Computed properties of TaV5Sn6 (Immm)

TaV5Sn6 was derived from VSn (P6/mmm; itself a constructed crystal) by replacing 16.7% of the V by Ta in an ordered pattern.

r2SCAN: meta-GGA DFT (our DFT code), gave the structure
PBEsol: plane-wave DFT (our DFT code), relaxed for itself
PET-MAD-S 1.6: machine-learned potential, relaxed for itself
GAM: plane-wave DFT (VASP), at the r2SCAN geometry

Computing times, on virtual CPUs of a shared AMD EPYC server
Method | k-points | One run
r2SCAN (our DFT code) | 7×7×7 | 1.7 min on 1 CPU
PBEsol (our DFT code) | 7×7×7 | 70 s on 1 CPU
GAM (VASP) | 7×7×7 | not given
PET-MAD-S 1.6 | n/a | under 1 s on 1 CPU
One run is the wall time to compute the 12-atom cell from scratch, at fixed geometry with those k-points, plus any analysis of its bands, orbitals and charges, which differs between methods.

GAM is a nonseparable gradient functional of the Minnesota family, made for molecules, including those with transition metals. The density of states is a broadened average over interpolated bands, and can be 20% or more from the value at the Fermi level itself.

The crystal is orthorhombic, Immm (No. 71), with a = 5.522 Å, b = 9.320 Å, c = 9.487 Å. Its sites are Ta 2b (1/2, 0, 0); V 2c (0, 0, 1/2), 8m (0.246, 0, 0.252); Sn 2a (0, 0, 0), 2d (0, 1/2, 0), 8l (0, 0.248, 0.330).

Property | r2SCAN | PBEsol | PET-MAD-S 1.6 | GAM
Formation energy (eV/atom) | −0.044 | −0.062 | −0.050 | n/a
Volume per atom (Å³) | 20.34 | 19.89 | 20.38 | n/a
Bulk modulus (GPa) | n/a | 124 | 98 | n/a
Density of states within 0.4 eV of E_F (states/eV per atom) | 0.67 | 0.75 | n/a | 0.80
Shear modulus (GPa) | n/a | 72 | 67 | n/a
Debye temperature from elasticity (K) | n/a | 368 | 353 | n/a

It has no band gap in r2SCAN, and the states at the Fermi level are mainly V d.

At 0 K, r2SCAN finds no imaginary vibration at the zone centre, though PET-MAD-S 1.6 finds it unstable, with imaginary vibration at the zone centre (down to 70i cm⁻¹). Its r2SCAN energy of mixing from VSn and TaSn in the P6/mmm structure is +13 meV/atom.